Relaxed structures from a DFT study of C on N's site at the I1 stacking fault on (0001) in InN (P63mc)

They can include metastable forms and reference structures, such as a clean host or a free molecule. Learned potentials proposed many of the starting structures, and made any amorphous part.

A guest at one site (CIn108N107, charge -1), relaxed in r2SCAN:
216
Lattice="10.6427 -6.1446 0 0 12.2892 0 -1.7738 1.0241 25.7689" pbc="T T T"
In 10.64 -6.132 0.003
In 5.321 -3.072 -0.001
In 8.878 -3.081 0.003
In 3.549 0.013 0.003
In 7.1 -0.003 -0.001
In 1.773 3.072 0.015
In 5.311 3.064 0.003
In 8.868 3.072 -0.001
In 0.012 6.14 0.003
In 3.535 6.14 0.003
In 7.09 6.142 -0.001
In 1.773 9.223 -0.001
N 5.321 -3.072 2.165
N 8.84 -3.083 2.169
N 3.57 -0.019 2.169
N 7.106 -0.007 2.167
C 1.773 3.072 2.172
N 5.35 3.061 2.169
N 8.869 3.072 2.165
N 7.083 6.138 2.167
N -0.005 6.174 2.169
N 3.552 6.175 2.169
N 1.773 9.23 2.167
N -0.024 12.269 2.169
In 1.773 -1.004 2.849
In 8.886 -1.034 2.849
In 5.304 5.11 2.849
In 5.333 -1.029 2.857
In 7.106 2.04 2.857
In 0.01 2.054 2.855
In 3.537 2.055 2.856
In 1.774 5.108 2.856
In 8.857 5.115 2.857
In 0.002 8.205 2.857
In 3.546 8.206 2.857
In 7.084 8.185 2.857
N 1.774 -1.022 5.027
N 5.327 -1.028 5.032
N 8.871 -1.025 5.027
N 7.101 2.045 5.032
N 5.32 5.119 5.027
N 8.864 5.117 5.032
N 0 8.199 5.032
N 3.548 8.199 5.032
N 7.089 8.19 5.032
N -0.018 2.037 5.053
N 3.566 2.038 5.053
N 1.774 5.142 5.053
In 5.321 -3.072 5.718
In 8.865 -3.074 5.716
In 3.551 -0.003 5.716
In 7.099 -0.002 5.713
In 1.774 3.072 5.68
In 5.326 3.071 5.716
In 8.869 3.072 5.718
In -0.001 6.149 5.716
In 3.548 6.149 5.716
In 7.092 6.143 5.713
In 1.774 9.221 5.713
In -0.003 12.286 5.716
N 5.321 -3.072 7.892
N 8.864 -3.07 7.893
N 3.548 -0.005 7.893
N 7.095 0 7.888
N 1.774 3.072 7.872
N 5.326 3.074 7.893
N 8.869 3.072 7.892
N -0.004 6.147 7.893
N 3.552 6.147 7.893
N 7.095 6.145 7.888
N 1.774 9.217 7.888
N -0.001 12.284 7.893
In 1.774 -1.025 8.575
In 5.323 -1.024 8.575
In 8.868 -1.024 8.576
In 0.003 2.05 8.56
In 3.545 2.05 8.56
In 7.096 2.047 8.575
In 1.774 5.117 8.56
In 5.322 5.121 8.575
In 8.868 5.12 8.575
In 0.001 8.194 8.575
In 3.547 8.194 8.575
In 7.095 8.192 8.575
N 7.095 -4.097 10.748
N 1.774 -1.024 10.748
N 5.323 -1.024 10.748
N 8.869 -1.024 10.748
N 0 2.048 10.738
N 3.547 2.048 10.737
N 7.096 2.047 10.748
N 1.774 5.12 10.738
N 5.322 5.121 10.748
N 8.868 5.12 10.748
N 0.001 8.194 10.748
N 3.547 8.194 10.748
In 5.321 -3.072 11.437
In 8.871 -3.074 11.433
In 0 0.002 11.433
In 3.548 0.002 11.432
In 7.096 0 11.438
In 1.774 3.072 11.429
In 5.32 3.071 11.432
In 8.869 3.072 11.437
In 0.002 6.144 11.433
In 3.546 6.144 11.433
In 7.095 6.144 11.438
In 1.774 9.218 11.438
N 5.321 -3.072 13.614
N 8.869 -3.073 13.611
N 0 0.001 13.611
N 3.548 0.001 13.61
N 7.095 0 13.615
N 1.774 3.072 13.608
N 5.321 3.072 13.61
N 8.869 3.072 13.614
N 0.001 6.145 13.611
N 3.547 6.144 13.611
N 7.095 6.144 13.614
N 1.774 9.217 13.614
In 8.869 -5.121 14.309
In 3.548 -2.047 14.309
In 7.095 -2.049 14.309
In 1.774 1.024 14.307
In 5.321 1.024 14.309
In 8.87 1.024 14.309
In 0 4.096 14.307
In 3.547 4.096 14.307
In 7.094 4.096 14.309
In 1.774 7.169 14.309
In 5.32 7.168 14.309
In 0 10.242 14.309
N 3.547 -2.048 16.477
N 7.094 -2.049 16.477
N 1.774 1.023 16.475
N 5.32 1.024 16.476
N 8.868 1.025 16.477
N 0 4.096 16.476
N 3.548 4.096 16.475
N 7.094 4.096 16.477
N 1.774 7.17 16.477
N 5.321 7.169 16.476
N 8.868 7.168 16.477
N -0.001 10.241 16.476
In 8.868 -3.073 17.17
In 0 -0.001 17.17
In 3.548 0 17.173
In 7.094 0 17.17
In 1.774 3.072 17.169
In 5.321 3.072 17.173
In 8.869 3.073 17.172
In 0 6.145 17.17
In 3.548 6.145 17.17
In 7.094 6.144 17.172
In 1.773 9.218 17.172
In 5.32 9.216 17.173
N 8.866 -3.074 19.335
N 3.549 -0.001 19.338
N 7.093 0.001 19.335
N 1.776 3.071 19.335
N 5.323 3.071 19.338
N 8.869 3.075 19.338
N 0 6.147 19.335
N 3.549 6.145 19.335
N 7.092 6.144 19.338
N 1.773 9.219 19.338
N 5.319 9.216 19.338
N 0 12.288 19.335
In 3.547 -2.048 20.04
In 7.093 -2.047 20.033
In 1.773 1.022 20.033
In 5.321 1.024 20.04
In 8.866 1.025 20.033
In 0 4.096 20.028
In 3.549 4.097 20.033
In 7.095 4.096 20.04
In 1.775 7.17 20.033
In 5.32 7.168 20.04
In 8.868 7.166 20.033
In -0.001 10.242 20.04
N 3.547 -2.048 22.205
N 7.09 -2.045 22.194
N 1.773 1.019 22.194
N 5.321 1.024 22.205
N 8.863 1.026 22.194
N -0.001 4.096 22.186
N 3.551 4.099 22.194
N 7.094 4.096 22.205
N 1.778 7.171 22.194
N 5.32 7.168 22.205
N 8.868 7.163 22.194
N -0.001 10.241 22.205
In 5.322 -3.072 22.906
In 8.867 -3.073 22.888
In -0.001 0.002 22.906
In 3.546 0.001 22.906
In 7.097 -0.001 22.906
In 1.774 3.072 22.888
In 5.319 3.073 22.906
In 8.869 3.071 22.906
In -0.001 6.146 22.888
In 3.545 6.143 22.906
In 7.096 6.146 22.906
In 1.773 9.215 22.906
N 8.86 -3.077 25.034
N 1.782 3.067 25.034
N 0 6.155 25.034
N -0.001 0.006 25.072
N 3.549 0 25.069
N 7.1 -0.003 25.071
N 5.322 3.071 25.069
N 8.869 3.074 25.069
N 3.542 6.141 25.072
N 7.093 6.144 25.069
N 1.772 9.219 25.069
N 5.32 9.215 25.069

A guest at one site (CIn108N107, charge -1), relaxed in r2SCAN:
216
Lattice="10.6427 -6.1446 0 0 12.2892 0 -1.7738 1.0241 25.7689" pbc="T T T"
N 8.863 -3.07 2.17
N 0.001 0.001 2.165
N 3.547 -0.021 2.191
N 7.093 0.001 2.165
N 1.755 3.083 2.191
N 5.339 3.083 2.192
N 8.874 3.075 2.17
N -0.006 6.148 2.17
N 3.547 6.142 2.165
N 7.1 6.148 2.17
N 1.773 9.21 2.17
N 5.321 9.21 2.17
In 3.547 2.048 2.819
In 7.095 -4.096 2.856
In 5.322 -1.028 2.854
In 8.865 -1.022 2.851
In -0.004 2.05 2.854
In 7.099 2.05 2.854
In 1.77 5.123 2.854
In 5.324 5.123 2.854
In 8.872 5.122 2.851
In 0 8.193 2.856
In 3.547 8.189 2.851
In 1.773 11.261 2.854
N 7.095 -4.096 5.03
N 5.325 -1.027 5.031
N 8.869 -1.024 5.027
N -0.005 2.046 5.032
N 3.547 2.048 5.011
N 7.1 2.046 5.031
N 1.773 5.126 5.031
N 5.322 5.126 5.031
N 8.869 5.121 5.027
N 0 8.193 5.03
N 3.547 8.193 5.027
N 1.769 11.262 5.032
In 8.868 -3.071 5.713
In -0.001 0 5.714
In 3.547 0.003 5.698
In 7.096 0 5.714
In 1.776 3.071 5.698
In 5.318 3.071 5.698
In 8.869 3.073 5.713
In -0.001 6.145 5.713
In 3.547 6.146 5.714
In 7.096 6.145 5.713
In 1.774 9.216 5.713
In 5.32 9.216 5.713
N 8.868 -3.072 7.886
N -0.001 0 7.887
N 3.547 0 7.876
N 7.095 0 7.887
N 1.774 3.072 7.877
N 5.321 3.072 7.876
N 8.869 3.073 7.886
N -0.001 6.145 7.886
N 3.547 6.145 7.887
N 7.096 6.145 7.886
N 1.774 9.216 7.886
N 5.321 9.216 7.886
In 7.095 -4.096 8.573
In 1.775 -1.023 8.568
In 5.319 -1.023 8.568
In 8.868 -1.024 8.573
In 0.001 2.049 8.568
In 3.547 2.048 8.565
In 7.093 2.049 8.568
In 1.773 5.119 8.568
In 5.321 5.118 8.568
In 8.869 5.121 8.573
In 0 8.193 8.573
In 3.547 8.192 8.573
N 7.095 -4.096 10.743
N 1.774 -1.023 10.739
N 5.321 -1.024 10.739
N 8.869 -1.024 10.743
N 0 2.049 10.74
N 3.548 2.048 10.737
N 7.095 2.049 10.739
N 1.774 5.12 10.74
N 5.321 5.12 10.739
N 8.869 5.12 10.743
N 0 8.193 10.743
N 3.547 8.193 10.743
In 5.321 -3.071 11.435
In 8.869 -3.073 11.435
In 0 0 11.434
In 3.548 0.001 11.433
In 7.094 0 11.433
In 1.774 3.072 11.433
In 5.321 3.072 11.433
In 8.868 3.072 11.435
In 0 6.145 11.435
In 3.547 6.144 11.434
In 7.094 6.144 11.435
In 1.773 9.218 11.435
N 5.321 -3.072 13.609
N 8.868 -3.072 13.609
N 3.548 -0.001 13.608
N 7.095 0 13.608
N 1.774 3.072 13.608
N 5.322 3.072 13.608
N 8.868 3.072 13.609
N -0.001 6.145 13.609
N 3.548 6.145 13.608
N 7.094 6.144 13.609
N 1.773 9.218 13.609
N -0.001 12.288 13.608
In 3.547 -2.049 14.311
In 7.094 -2.047 14.311
In 1.773 1.023 14.308
In 5.322 1.024 14.308
In 8.868 1.024 14.311
In -0.001 4.097 14.308
In 3.548 4.097 14.308
In 7.095 4.097 14.311
In 1.774 7.17 14.308
In 5.322 7.169 14.311
In 8.868 7.168 14.308
In -0.001 10.24 14.311
N 7.093 -2.047 16.476
N 1.773 1.021 16.473
N 5.322 1.023 16.473
N 8.866 1.025 16.476
N -0.003 4.098 16.473
N 3.549 4.098 16.473
N 7.096 4.098 16.476
N 1.773 7.17 16.473
N 5.323 7.17 16.476
N 8.867 7.168 16.473
N -0.001 10.239 16.476
N 3.547 10.239 16.476
In 5.321 -3.072 17.178
In 8.866 -3.074 17.171
In 3.549 -0.001 17.171
In 7.094 0 17.178
In 1.773 3.072 17.166
In 5.323 3.071 17.171
In 8.868 3.072 17.178
In 0 6.147 17.171
In 3.547 6.147 17.171
In 7.095 6.145 17.178
In 1.773 9.216 17.178
In -0.003 12.288 17.171
N 5.321 -3.072 19.343
N 8.864 -3.075 19.332
N 3.552 -0.002 19.332
N 7.094 0 19.343
N 1.773 3.072 19.325
N 5.325 3.069 19.332
N 8.869 3.072 19.343
N 7.095 6.145 19.343
N 0 6.15 19.332
N 3.547 6.15 19.332
N 1.773 9.217 19.343
N -0.005 12.287 19.332
In 8.871 -5.119 20.044
In 3.547 -2.046 20.044
In 7.096 -2.049 20.044
In 1.773 1.023 20.026
In 5.319 1.025 20.045
In 8.87 1.023 20.044
In -0.002 4.097 20.026
In 3.548 4.097 20.026
In 7.093 4.096 20.044
In 1.773 7.166 20.044
In 5.32 7.168 20.044
In 0 10.243 20.044
N 8.874 -5.117 22.21
N 7.094 -2.047 22.208
N 1.773 1.014 22.172
N 5.315 1.027 22.21
N 8.867 1.024 22.208
N -0.009 4.101 22.172
N 3.556 4.102 22.172
N 7.096 4.098 22.208
N 1.773 7.162 22.21
N 5.323 7.169 22.208
N 0 10.239 22.208
N 3.546 10.239 22.208
In 5.321 -3.072 22.906
In 8.878 -3.064 22.91
In 0.012 0.004 22.91
In 3.535 0.004 22.91
In 7.09 0.003 22.906
In 1.773 3.072 22.922
In 5.311 3.081 22.91
In 8.869 3.072 22.906
In -0.003 6.132 22.91
In 3.55 6.132 22.91
In 7.1 6.147 22.906
In 1.773 9.211 22.906
N 5.321 -3.072 25.072
N 8.84 -3.062 25.076
N 3.552 -0.029 25.076
N 7.083 0.007 25.074
C 1.774 3.072 25.079
N 5.35 3.083 25.076
N 8.869 3.072 25.072
N -0.023 6.163 25.076
N 3.571 6.164 25.076
N 7.106 6.151 25.074
N 1.773 9.204 25.074
N -0.005 12.259 25.076
In 7.084 -2.04 25.764
In -1.757 1.034 25.756
In 1.773 1.036 25.763
In 5.304 1.034 25.756
In 8.857 1.029 25.764
In 0.01 4.09 25.763
In 3.537 4.09 25.763
In 7.106 4.104 25.764
In 1.773 7.149 25.756
In 5.333 7.174 25.764
In 0.001 10.228 25.764
In 3.545 10.228 25.764
